Relaxed structures from a DFT study of Sc in place of Al paired with a vacancy of N at the 180° domain wall on (10-10) in wurtzite AlN

They can include metastable forms and reference structures, such as a clean host or a free molecule. Learned potentials proposed many of the starting structures, and made any amorphous part.

The defect with the wall at one place (Al107N107Sc, charge +1), relaxed in r2SCAN+rVV10:
215
Lattice="9.9454 0 0 0 9.3111 0 -0.0006 1.5534 24.2525" pbc="T T T"
N 2.707 2.242 0.937
Al 4.627 2.243 0.947
N 7.679 2.243 0.939
Al 9.599 2.242 0.948
N 2.706 5.347 0.937
Al 4.626 5.347 0.947
N 7.679 5.347 0.939
Al 9.599 5.348 0.948
N 2.707 8.451 0.936
Al 4.627 8.451 0.947
N 7.68 8.451 0.938
Al 9.599 8.451 0.947
N 0.238 0.691 1.81
Al 2.125 0.691 1.801
N 5.21 0.691 1.81
Al 7.098 0.691 1.802
N 0.238 3.795 1.808
Al 2.125 3.795 1.8
N 5.21 3.795 1.809
Al 7.098 3.795 1.801
N 0.238 6.899 1.809
Al 2.125 6.899 1.801
N 5.21 6.899 1.81
Al 7.098 6.899 1.802
N 2.719 0.689 3.598
Al 4.614 0.689 3.606
N 7.691 0.689 3.599
Al 9.587 0.689 3.606
N 2.719 3.793 3.597
Al 4.614 3.793 3.605
N 7.691 3.793 3.598
Al 9.587 3.793 3.604
N 2.719 6.897 3.597
Al 4.614 6.897 3.605
N 7.691 6.897 3.598
Al 9.587 6.898 3.604
N 0.232 2.241 4.492
Al 2.128 2.241 4.483
N 5.205 2.241 4.494
Al 7.101 2.241 4.484
N 0.233 5.345 4.489
Al 2.128 5.345 4.482
N 5.205 5.345 4.492
Al 7.101 5.345 4.483
N 0.232 8.448 4.493
Al 2.128 8.448 4.484
N 5.205 8.449 4.494
Al 7.101 8.448 4.485
N 2.727 2.239 6.281
Al 4.614 2.239 6.289
N 7.699 2.24 6.283
Al 9.586 2.24 6.286
N 2.728 5.343 6.279
Al 4.614 5.344 6.287
N 7.699 5.343 6.28
Al 9.586 5.343 6.282
N 2.727 8.447 6.282
Al 4.614 8.447 6.289
N 7.699 8.446 6.283
Al 9.586 8.445 6.287
Al 2.143 0.687 7.141
Al 7.116 0.688 7.143
N 0.226 3.794 7.148
Al 2.146 3.792 7.139
Al 7.114 3.793 7.141
N 0.225 6.891 7.15
Al 2.145 6.894 7.141
Al 7.114 6.894 7.142
N 0.223 0.687 7.15
N 5.196 0.688 7.156
N 5.194 3.792 7.155
N 5.194 6.895 7.155
Al 0.32 0.683 9.018
N 2.24 0.685 9.027
Al 5.297 0.686 9.027
N 7.217 0.686 9.029
Al 0.325 3.795 9.014
N 2.244 3.791 9.026
Al 5.295 3.792 9.025
N 7.213 3.793 9.025
Al 0.324 6.884 9.017
N 2.243 6.89 9.027
Al 5.294 6.892 9.026
N 7.213 6.89 9.027
Al 2.829 2.237 9.874
N 4.714 2.239 9.901
Al 7.798 2.243 9.872
N 9.685 2.247 9.879
Al 2.826 5.34 9.883
N 4.714 5.341 9.906
Al 7.796 5.341 9.882
N 9.686 5.336 9.908
Al 2.827 8.444 9.878
N 4.713 8.445 9.901
Al 7.799 8.44 9.875
N 9.686 8.432 9.882
Al 0.354 2.24 11.646
N 2.245 2.235 11.688
Al 5.314 2.246 11.683
N 7.205 2.25 11.683
Al 0.345 5.34 11.688
N 2.235 5.338 11.696
Al 5.316 5.344 11.689
N 7.214 5.34 11.693
Al 0.35 8.426 11.656
N 2.244 8.445 11.691
Al 5.314 8.438 11.683
N 7.205 8.435 11.685
Al 7.784 9.997 12.53
N 9.667 9.992 12.469
Al 2.825 3.787 12.575
N 4.723 3.792 12.594
Al 7.795 3.79 12.573
N 9.701 3.766 12.608
Al 2.828 6.892 12.58
N 4.724 6.893 12.589
Al 7.799 6.893 12.579
N 9.701 6.889 12.593
Al 2.848 9.996 12.573
N 4.755 9.999 12.591
Al 0.345 3.848 14.386
N 2.232 3.783 14.391
Al 5.31 3.812 14.375
N 7.217 3.817 14.379
Al 0.351 6.879 14.379
N 2.246 6.896 14.384
Al 5.312 6.895 14.374
N 7.205 6.895 14.376
N 2.304 10.009 14.385
Al 5.334 10.002 14.378
N 7.308 10.02 14.389
Sc 0.239 10.067 14.414
Al 2.869 2.247 15.282
N 4.769 2.249 15.284
Al 7.704 2.296 15.309
N 4.723 5.348 15.282
N 9.693 5.341 15.297
Al 2.83 5.352 15.289
Al 7.795 5.365 15.288
N 9.666 8.349 15.339
Al 2.85 8.445 15.282
Al 7.784 8.414 15.304
N 4.755 8.454 15.28
Al 0.345 2.285 17.14
N 2.229 2.251 17.057
Al 5.309 2.251 17.094
N 7.217 2.259 17.093
Al 0.342 5.364 17.092
N 2.235 5.353 17.073
Al 5.31 5.355 17.079
N 7.21 5.356 17.074
Al 0.351 8.425 17.103
N 2.244 8.451 17.069
Al 5.311 8.453 17.085
N 7.205 8.456 17.085
N 9.698 10.013 17.943
Al 2.828 3.81 17.979
N 4.721 3.801 17.97
Al 7.791 3.82 17.993
N 9.688 3.818 17.983
Al 2.829 6.901 17.981
N 4.723 6.902 17.971
Al 7.795 6.904 17.988
N 9.693 6.896 17.994
Al 2.825 10 17.974
N 4.72 10.011 17.967
Al 7.795 10.002 17.979
Al 0.337 3.808 19.791
N 2.232 3.8 19.758
Al 5.305 3.802 19.777
N 7.204 3.804 19.768
Al 0.337 6.901 19.787
N 2.234 6.903 19.763
Al 5.306 6.903 19.774
N 7.204 6.903 19.767
Al 0.337 10.009 19.775
N 2.231 10.009 19.753
Al 5.307 10.008 19.773
N 7.209 10.009 19.758
Al 2.825 2.248 20.659
N 4.718 2.248 20.655
Al 7.794 2.249 20.662
N 9.69 2.248 20.652
Al 2.825 5.353 20.663
N 4.717 5.352 20.658
Al 7.793 5.355 20.669
N 9.689 5.353 20.668
Al 2.824 8.456 20.659
N 4.718 8.457 20.655
Al 7.794 8.456 20.662
N 9.69 8.46 20.653
N 2.221 2.247 22.441
N 7.195 2.247 22.445
N 2.222 5.35 22.446
N 7.193 5.351 22.45
N 2.221 8.456 22.442
N 7.194 8.455 22.445
Al 0.334 2.247 22.464
Al 5.307 2.247 22.463
Al 0.335 5.351 22.471
Al 5.306 5.351 22.465
Al 0.334 8.457 22.464
Al 5.307 8.455 22.463
Al 2.805 3.798 23.318
N 4.724 3.798 23.317
Al 7.777 3.798 23.32
N 9.696 3.797 23.318
Al 2.805 6.903 23.317
N 4.723 6.904 23.317
Al 7.776 6.904 23.32
N 9.696 6.905 23.318
Al 2.805 10.006 23.317
N 4.724 10.007 23.317
Al 7.777 10.007 23.319
N 9.696 10.007 23.317

The defect with the wall at one place (Al107N107Sc, charge +1), relaxed in r2SCAN+rVV10:
215
Lattice="9.9454 0 0 0 9.3111 0 -0.0006 1.5534 24.2525" pbc="T T T"
N 2.728 2.233 0.936
Al 4.646 2.236 0.935
N 7.698 2.233 0.937
Al 9.616 2.227 0.927
N 2.724 5.34 0.939
Al 4.643 5.34 0.936
N 7.701 5.339 0.937
Al 9.62 5.337 0.928
N 2.728 8.447 0.934
Al 4.646 8.446 0.934
N 7.697 8.445 0.935
Al 9.615 8.449 0.923
N 0.255 0.679 1.817
Al 2.144 0.684 1.791
N 5.227 0.685 1.815
Al 7.114 0.683 1.793
N 0.254 3.775 1.791
Al 2.141 3.783 1.785
N 5.228 3.789 1.81
Al 7.114 3.787 1.788
N 0.256 6.901 1.788
Al 2.143 6.897 1.782
N 5.227 6.893 1.81
Al 7.112 6.892 1.784
N 2.727 0.683 3.603
Al 4.626 0.687 3.598
N 7.707 0.681 3.606
Al 9.597 0.683 3.598
N 2.737 3.778 3.595
Al 4.627 3.781 3.593
N 7.697 3.788 3.601
Al 9.591 3.769 3.566
N 2.736 6.904 3.593
Al 4.627 6.9 3.592
N 7.696 6.89 3.598
Al 9.588 6.895 3.555
N 0.274 5.335 4.379
Al 2.158 5.34 4.44
N 0.24 2.232 4.502
Al 2.143 2.236 4.489
N 5.218 2.236 4.498
Al 7.114 2.235 4.489
N 5.187 5.342 4.5
Al 7.094 5.339 4.482
N 0.24 8.42 4.518
Al 2.146 8.445 4.483
N 5.219 8.447 4.503
Al 7.116 8.442 4.485
N 2.737 2.238 6.285
Al 4.63 2.238 6.284
N 7.695 2.24 6.293
Al 9.59 2.222 6.288
Al 4.609 5.344 6.287
N 2.634 5.362 6.298
N 7.635 5.353 6.295
Sc 9.7 5.411 6.323
N 7.708 8.437 6.3
N 2.725 8.471 6.288
Al 4.632 8.466 6.284
Al 9.596 8.5 6.297
N 0.247 0.684 7.206
Al 2.146 0.708 7.198
N 5.218 0.691 7.192
Al 7.111 0.695 7.198
N 0.275 3.693 7.249
Al 2.158 3.757 7.213
N 5.186 3.797 7.189
Al 7.091 3.788 7.191
Al 2.241 6.948 7.217
N 5.171 6.904 7.193
Al 7.071 6.902 7.191
N 2.731 0.7 8.983
Al 4.63 0.698 8.989
N 7.705 0.696 8.983
Al 9.598 0.707 9.001
N 2.736 3.799 8.994
Al 4.629 3.796 8.995
N 7.696 3.794 8.979
Al 9.59 3.768 9.012
N 2.724 6.913 9.002
Al 4.632 6.906 9.004
N 7.71 6.905 8.967
Al 9.595 6.94 9.047
N 0.247 2.239 9.904
Al 2.145 2.247 9.897
N 5.217 2.245 9.881
Al 7.111 2.245 9.89
Al 2.145 5.345 9.888
Al 7.115 5.343 9.883
N 0.242 5.357 9.852
N 5.22 5.354 9.877
N 0.251 8.472 9.892
Al 2.149 8.474 9.902
N 5.219 8.456 9.88
Al 7.112 8.465 9.889
N 2.736 2.247 11.677
Al 4.633 2.247 11.684
N 7.705 2.246 11.672
Al 9.602 2.244 11.696
N 2.73 5.352 11.668
Al 4.632 5.351 11.682
N 7.708 5.352 11.663
Al 9.603 5.352 11.684
N 2.736 8.458 11.677
Al 4.634 8.456 11.686
N 7.707 8.454 11.668
Al 9.602 8.462 11.7
N 0.249 3.804 12.562
Al 2.145 3.799 12.571
N 5.221 3.8 12.564
Al 7.115 3.799 12.568
N 0.249 6.902 12.562
Al 2.145 6.904 12.571
N 5.22 6.902 12.565
Al 7.114 6.902 12.568
N 0.25 10.007 12.577
Al 2.145 10.009 12.578
N 5.222 10.006 12.568
Al 7.114 10.007 12.572
N 2.744 3.799 14.354
Al 4.631 3.798 14.372
N 7.717 3.799 14.352
Al 9.604 3.8 14.373
N 2.744 6.901 14.354
Al 4.631 6.901 14.372
N 7.717 6.901 14.351
Al 9.604 6.901 14.373
N 2.745 10.005 14.359
Al 4.632 10.005 14.375
N 7.716 10.004 14.355
Al 9.603 10.005 14.38
N 0.242 2.248 15.227
Al 2.162 2.247 15.229
N 5.215 2.247 15.226
Al 7.133 2.247 15.227
Al 2.161 5.35 15.228
N 5.214 5.35 15.226
Al 7.133 5.349 15.226
N 0.242 5.35 15.226
N 0.242 8.451 15.228
Al 2.162 8.453 15.229
N 5.214 8.452 15.227
Al 7.133 8.452 15.227
Al 0.339 2.244 17.11
N 2.259 2.244 17.101
Al 5.312 2.244 17.109
N 7.232 2.244 17.099
Al 0.339 5.348 17.109
N 2.259 5.347 17.1
Al 5.311 5.347 17.109
N 7.232 5.347 17.098
Al 0.339 8.45 17.11
N 7.232 8.45 17.099
N 2.259 8.45 17.101
Al 5.312 8.45 17.109
Al 2.841 3.795 17.963
N 4.728 3.796 17.971
Al 7.813 3.795 17.962
N 9.7 3.796 17.971
Al 2.841 6.898 17.964
N 4.728 6.899 17.972
Al 7.813 6.898 17.963
N 9.7 6.899 17.972
Al 2.841 10.002 17.963
N 4.728 10.003 17.971
Al 7.813 10.002 17.962
N 9.7 10.003 17.97
Al 0.351 3.794 19.766
N 2.247 3.794 19.76
Al 5.324 3.794 19.767
N 7.22 3.794 19.759
Al 0.351 6.897 19.767
N 2.247 6.897 19.761
Al 5.324 6.897 19.768
N 7.22 6.897 19.76
Al 0.351 10.001 19.765
N 2.247 10.001 19.76
Al 5.324 10.001 19.767
N 7.22 10.001 19.759
Al 2.838 2.241 20.644
Al 7.81 2.241 20.644
Al 2.837 5.345 20.647
Al 7.81 5.345 20.646
Al 2.837 8.449 20.646
Al 7.81 8.449 20.645
N 4.733 2.242 20.654
N 9.706 2.242 20.651
N 4.733 5.345 20.656
N 9.706 5.345 20.654
N 4.733 8.449 20.655
N 9.706 8.449 20.654
Al 0.353 2.24 22.444
N 2.24 2.24 22.442
Al 5.325 2.24 22.448
N 7.211 2.24 22.441
Al 0.352 5.342 22.449
N 2.24 5.343 22.445
N 7.212 5.343 22.444
Al 0.352 8.448 22.448
N 2.24 8.448 22.444
N 7.212 8.446 22.443
Al 5.325 5.344 22.451
Al 5.325 8.447 22.45
Al 2.825 3.79 23.304
N 4.745 3.792 23.317
Al 7.793 3.79 23.303
N 9.714 3.788 23.311
Al 2.823 6.895 23.305
N 4.742 6.896 23.318
Al 7.796 6.895 23.303
N 9.716 6.895 23.312
Al 2.825 10 23.303
N 4.745 10 23.316
Al 7.793 10 23.301
N 9.713 10.002 23.309

The defect with the wall at one place (Al107N107Sc, charge +1), relaxed in r2SCAN+rVV10:
215
Lattice="9.9454 0 0 0 9.3111 0 -0.0006 1.5534 24.2525" pbc="T T T"
N 2.712 2.24 0.936
Al 4.631 2.241 0.942
N 7.684 2.24 0.937
Al 9.604 2.24 0.941
N 2.712 5.345 0.937
Al 4.631 5.345 0.942
N 7.684 5.345 0.938
Al 9.604 5.345 0.941
N 2.712 8.448 0.938
Al 4.632 8.448 0.943
N 7.684 8.448 0.939
Al 9.604 8.448 0.943
N 0.243 0.689 1.808
Al 2.13 0.689 1.796
N 5.215 0.689 1.81
Al 7.103 0.689 1.797
N 0.243 3.792 1.805
Al 2.13 3.792 1.795
N 5.215 3.793 1.808
Al 7.102 3.792 1.796
N 0.243 6.896 1.809
Al 2.13 6.896 1.797
N 5.215 6.896 1.81
Al 7.103 6.896 1.798
N 2.723 0.687 3.598
Al 4.619 0.687 3.601
N 7.696 0.687 3.599
Al 9.591 0.687 3.599
N 2.724 3.791 3.596
Al 4.619 3.791 3.599
N 7.695 3.791 3.597
Al 9.59 3.791 3.595
N 2.723 6.893 3.599
Al 4.619 6.894 3.602
N 7.696 6.894 3.6
Al 9.591 6.893 3.601
N 0.237 2.242 4.487
Al 2.133 2.241 4.478
N 5.209 2.24 4.493
Al 7.104 2.24 4.478
N 0.236 5.338 4.49
Al 2.132 5.34 4.479
N 5.209 5.342 4.494
Al 7.104 5.342 4.479
N 0.235 8.446 4.491
Al 2.131 8.446 4.478
N 5.211 8.447 4.493
Al 7.107 8.446 4.481
N 2.731 2.243 6.28
Al 4.617 2.242 6.283
N 7.701 2.239 6.28
Al 9.588 2.241 6.274
N 2.73 5.336 6.282
Al 4.616 5.339 6.285
N 7.701 5.34 6.282
Al 9.589 5.336 6.279
N 2.732 8.444 6.278
Al 4.617 8.445 6.282
N 7.702 8.445 6.288
Al 9.591 8.442 6.283
N 0.237 0.694 7.132
Al 2.156 0.687 7.13
Al 7.111 0.69 7.136
Al 2.143 3.788 7.144
Al 7.119 3.789 7.142
N 0.236 6.883 7.136
Al 2.154 6.891 7.134
Al 7.112 6.89 7.138
N 5.191 0.688 7.154
N 0.22 3.785 7.162
N 5.199 3.79 7.16
N 5.192 6.893 7.154
Al 0.332 0.69 8.985
N 2.249 0.683 9.024
Al 5.291 0.694 9.022
N 7.204 0.699 9.025
Al 0.321 3.787 9.03
N 2.235 3.786 9.036
Al 5.297 3.792 9.027
N 7.221 3.788 9.031
Al 0.329 6.873 8.996
N 2.249 6.893 9.027
Al 5.29 6.886 9.023
N 7.203 6.882 9.027
Al 7.782 8.445 9.835
N 9.652 8.44 9.778
Al 2.822 2.235 9.882
N 4.709 2.241 9.91
Al 7.794 2.238 9.882
N 9.688 2.214 9.927
Al 2.825 5.34 9.887
N 4.71 5.339 9.906
Al 7.796 5.341 9.889
N 9.688 5.337 9.911
Al 2.845 8.444 9.879
N 4.739 8.447 9.908
N 2.228 2.23 11.704
Al 0.342 2.29 11.707
Al 5.306 2.26 11.691
N 7.211 2.265 11.692
Al 0.349 5.325 11.697
N 2.241 5.344 11.697
Al 5.308 5.342 11.692
N 7.199 5.342 11.69
Al 5.331 8.448 11.695
Sc 0.238 8.514 11.728
N 2.299 8.457 11.698
N 7.304 8.466 11.702
Al 2.824 3.799 12.6
N 4.718 3.795 12.596
Al 7.79 3.812 12.601
N 9.689 3.787 12.61
Al 2.845 6.893 12.593
N 4.75 6.901 12.592
Al 7.778 6.862 12.615
Al 2.864 10.005 12.593
N 4.765 10.008 12.597
Al 7.692 10.053 12.619
N 9.662 6.798 12.653
Al 0.34 3.811 14.405
N 2.233 3.8 14.387
Al 5.308 3.802 14.392
N 7.206 3.804 14.387
Al 0.348 6.872 14.416
N 2.242 6.898 14.383
Al 5.308 6.9 14.398
N 7.202 6.903 14.398
N 2.228 10.009 14.371
Al 5.305 10.01 14.408
N 7.213 10.017 14.406
Al 0.344 10.044 14.454
N 4.719 2.249 15.284
Al 2.826 2.258 15.293
Al 7.789 2.267 15.306
N 9.687 2.265 15.296
Al 2.827 5.349 15.294
N 4.721 5.35 15.284
N 9.691 5.344 15.308
Al 7.793 5.352 15.301
Al 2.823 8.447 15.287
Al 7.792 8.449 15.292
N 4.719 8.458 15.281
N 9.696 8.461 15.255
N 2.232 2.247 17.072
Al 5.306 2.249 17.088
Al 0.338 2.255 17.103
N 7.204 2.251 17.08
Al 0.338 5.348 17.098
N 2.234 5.351 17.076
Al 5.307 5.351 17.086
N 7.203 5.351 17.08
Al 0.338 8.457 17.086
N 2.231 8.456 17.067
Al 5.308 8.455 17.084
N 7.209 8.456 17.071
Al 2.823 3.8 17.98
N 4.718 3.799 17.971
Al 7.792 3.802 17.986
N 9.689 3.8 17.98
Al 2.822 6.903 17.976
N 4.719 6.905 17.968
Al 7.792 6.903 17.979
N 9.691 6.908 17.966
Al 2.823 10.006 17.976
N 4.719 10.006 17.968
Al 7.792 10.008 17.979
N 9.691 10.007 17.965
Al 0.333 3.799 19.778
N 2.231 3.797 19.762
Al 5.304 3.798 19.773
N 7.202 3.798 19.766
Al 0.333 6.904 19.771
N 2.231 6.903 19.759
Al 5.305 6.902 19.77
N 7.204 6.903 19.761
Al 0.333 10.005 19.771
N 2.231 10.005 19.758
Al 5.305 10.005 19.77
N 7.204 10.005 19.761
Al 2.823 2.245 20.657
N 4.717 2.245 20.656
Al 7.795 2.246 20.659
N 9.69 2.245 20.657
Al 2.823 5.351 20.656
N 4.717 5.351 20.655
Al 7.795 5.351 20.659
N 9.69 5.352 20.656
Al 2.823 8.454 20.656
N 4.717 8.454 20.655
Al 7.795 8.454 20.657
N 9.69 8.454 20.655
N 2.224 2.244 22.444
N 7.196 2.244 22.446
N 2.224 5.349 22.444
N 7.196 5.349 22.445
N 2.224 8.452 22.443
N 7.196 8.452 22.445
Al 0.337 2.244 22.46
Al 5.309 2.244 22.459
Al 0.336 5.35 22.459
Al 5.309 5.349 22.458
Al 0.337 8.453 22.459
Al 5.309 8.453 22.458
Al 2.808 3.796 23.313
N 4.727 3.797 23.316
Al 7.78 3.796 23.314
N 9.7 3.797 23.315
Al 2.808 6.9 23.313
N 4.727 6.901 23.316
Al 7.78 6.901 23.314
N 9.699 6.901 23.316
Al 2.808 10.003 23.314
N 4.727 10.004 23.317
Al 7.78 10.004 23.315
N 9.7 10.004 23.317

The defect with the wall at one place (Al107N107Sc, charge +1), relaxed in r2SCAN+rVV10:
215
Lattice="9.9454 0 0 0 9.3111 0 -0.0006 1.5534 24.2525" pbc="T T T"
N 2.713 2.239 0.937
Al 4.633 2.24 0.942
N 7.686 2.239 0.937
Al 9.606 2.239 0.939
N 2.714 5.343 0.938
Al 4.633 5.344 0.943
N 7.686 5.344 0.937
Al 9.606 5.344 0.94
N 2.714 8.446 0.939
Al 4.633 8.447 0.943
N 7.686 8.447 0.938
Al 9.606 8.447 0.942
N 0.245 0.688 1.807
Al 2.132 0.687 1.798
N 5.217 0.688 1.81
Al 7.104 0.687 1.797
N 0.245 3.791 1.804
Al 2.132 3.791 1.797
N 5.217 3.792 1.81
Al 7.104 3.791 1.796
N 0.245 6.894 1.808
Al 2.132 6.894 1.799
N 5.217 6.895 1.811
Al 7.104 6.895 1.798
N 2.725 0.685 3.599
Al 4.62 0.686 3.601
N 7.698 0.686 3.598
Al 9.593 0.685 3.596
N 2.726 3.789 3.598
Al 4.62 3.789 3.601
N 7.697 3.789 3.595
Al 9.592 3.789 3.591
N 2.725 6.892 3.6
Al 4.62 6.893 3.602
N 7.698 6.892 3.599
Al 9.593 6.891 3.597
N 0.24 2.24 4.484
Al 2.139 2.238 4.484
N 5.211 2.237 4.495
Al 7.109 2.238 4.482
N 0.24 5.335 4.486
Al 2.139 5.339 4.486
N 5.211 5.341 4.496
Al 7.109 5.34 4.483
N 0.24 8.444 4.487
Al 2.138 8.444 4.484
N 5.213 8.445 4.495
Al 7.111 8.444 4.484
N 2.728 2.237 6.285
Al 4.624 2.236 6.282
N 7.697 2.238 6.282
Al 9.595 2.241 6.265
N 2.727 5.334 6.288
Al 4.624 5.339 6.284
N 7.698 5.336 6.283
Al 9.596 5.328 6.268
N 2.726 8.442 6.286
Al 4.624 8.443 6.281
N 7.701 8.443 6.285
Al 9.601 8.439 6.271
N 0.245 0.693 7.153
Al 2.141 0.684 7.163
N 5.21 0.683 7.187
Al 7.103 0.686 7.156
N 0.237 3.78 7.188
Al 2.134 3.784 7.17
N 5.21 3.787 7.186
Al 7.105 3.788 7.166
N 0.243 6.875 7.154
Al 2.138 6.888 7.165
N 5.212 6.893 7.186
Al 7.105 6.889 7.16
Al 9.588 0.693 8.919
Al 9.592 6.857 8.929
N 2.739 0.682 8.974
Al 4.629 0.682 8.979
N 7.706 0.694 8.958
N 2.723 3.777 8.98
Al 4.613 3.787 8.973
N 7.704 3.789 8.971
Al 9.588 3.782 8.976
N 2.74 6.891 8.972
Al 4.629 6.893 8.978
N 7.707 6.883 8.964
N 0.234 8.431 9.722
Al 2.146 2.225 9.842
Al 7.117 2.241 9.821
N 0.231 5.33 9.848
Al 2.155 5.339 9.835
N 5.192 5.337 9.845
Al 7.111 5.338 9.831
Al 2.145 8.44 9.82
Al 7.152 8.446 9.81
N 0.216 2.21 9.869
N 5.2 2.237 9.851
N 5.242 8.444 9.863
N 2.226 2.235 11.737
Al 0.309 2.27 11.745
Al 5.289 2.26 11.716
N 7.221 2.27 11.713
Al 0.336 5.318 11.722
N 2.252 5.346 11.721
Al 5.281 5.346 11.717
N 7.196 5.346 11.716
Sc 0.13 8.513 11.723
N 2.245 8.466 11.708
Al 5.322 8.454 11.723
N 7.365 8.476 11.721
Al 2.822 3.8 12.597
N 4.707 3.796 12.599
Al 7.791 3.818 12.595
N 9.677 3.787 12.614
Al 2.823 6.909 12.579
N 4.73 6.913 12.592
Al 7.781 6.853 12.62
Al 2.843 10 12.581
N 4.746 10.005 12.596
Al 7.717 10.074 12.624
N 9.653 6.781 12.659
Al 0.338 3.814 14.41
N 2.229 3.803 14.389
Al 5.307 3.805 14.397
N 7.204 3.807 14.388
Al 0.349 6.873 14.416
N 2.24 6.903 14.382
Al 5.3 6.903 14.402
N 7.193 6.906 14.399
N 2.229 10.012 14.374
Al 5.301 10.013 14.409
N 7.21 10.022 14.404
Al 0.352 10.047 14.464
Al 2.824 2.261 15.291
N 4.718 2.251 15.284
Al 7.785 2.271 15.306
N 9.684 2.267 15.298
N 9.688 5.347 15.31
Al 2.822 5.352 15.291
N 4.717 5.352 15.284
Al 7.789 5.354 15.301
Al 2.82 8.45 15.287
N 4.716 8.461 15.282
Al 7.787 8.452 15.29
N 9.692 8.463 15.25
N 2.231 2.249 17.072
Al 0.337 2.257 17.104
Al 5.304 2.251 17.089
N 7.202 2.253 17.081
Al 0.337 5.35 17.099
N 2.232 5.353 17.076
Al 5.304 5.353 17.086
N 7.201 5.353 17.081
Al 0.335 8.458 17.086
N 2.228 8.458 17.067
Al 5.307 8.457 17.085
N 7.207 8.459 17.071
Al 2.821 3.802 17.98
N 4.716 3.801 17.971
Al 7.79 3.804 17.986
N 9.688 3.802 17.981
Al 2.821 6.905 17.976
N 4.717 6.907 17.968
Al 7.79 6.905 17.979
N 9.689 6.91 17.966
Al 2.821 10.008 17.976
N 4.718 10.008 17.968
Al 7.791 10.009 17.979
N 9.69 10.008 17.965
Al 0.333 3.8 19.779
N 2.231 3.799 19.762
Al 5.304 3.799 19.773
N 7.202 3.799 19.767
Al 0.332 6.905 19.771
N 2.23 6.904 19.759
Al 5.304 6.904 19.77
N 7.203 6.904 19.761
Al 0.332 10.006 19.771
N 2.23 10.006 19.758
Al 5.305 10.006 19.771
N 7.203 10.006 19.761
Al 2.823 2.246 20.657
N 4.717 2.246 20.656
Al 7.795 2.247 20.659
N 9.69 2.245 20.657
Al 2.822 5.352 20.657
N 4.717 5.352 20.656
Al 7.794 5.352 20.659
N 9.69 5.354 20.656
Al 2.823 8.454 20.656
N 4.717 8.455 20.656
Al 7.795 8.455 20.658
N 9.689 8.455 20.655
N 2.224 2.244 22.445
N 7.196 2.244 22.446
N 2.224 5.349 22.445
N 7.196 5.349 22.445
N 2.224 8.452 22.444
N 7.197 8.452 22.445
Al 0.337 2.244 22.459
Al 5.309 2.245 22.459
Al 0.337 5.35 22.459
Al 5.309 5.349 22.459
Al 0.337 8.453 22.458
Al 5.309 8.453 22.459
Al 2.809 3.796 23.314
N 4.728 3.797 23.316
Al 7.78 3.796 23.313
N 9.7 3.797 23.314
Al 2.809 6.9 23.314
N 4.728 6.901 23.317
Al 7.78 6.901 23.314
N 9.7 6.901 23.315
Al 2.809 10.003 23.315
N 4.728 10.004 23.317
Al 7.781 10.003 23.315
N 9.7 10.004 23.316
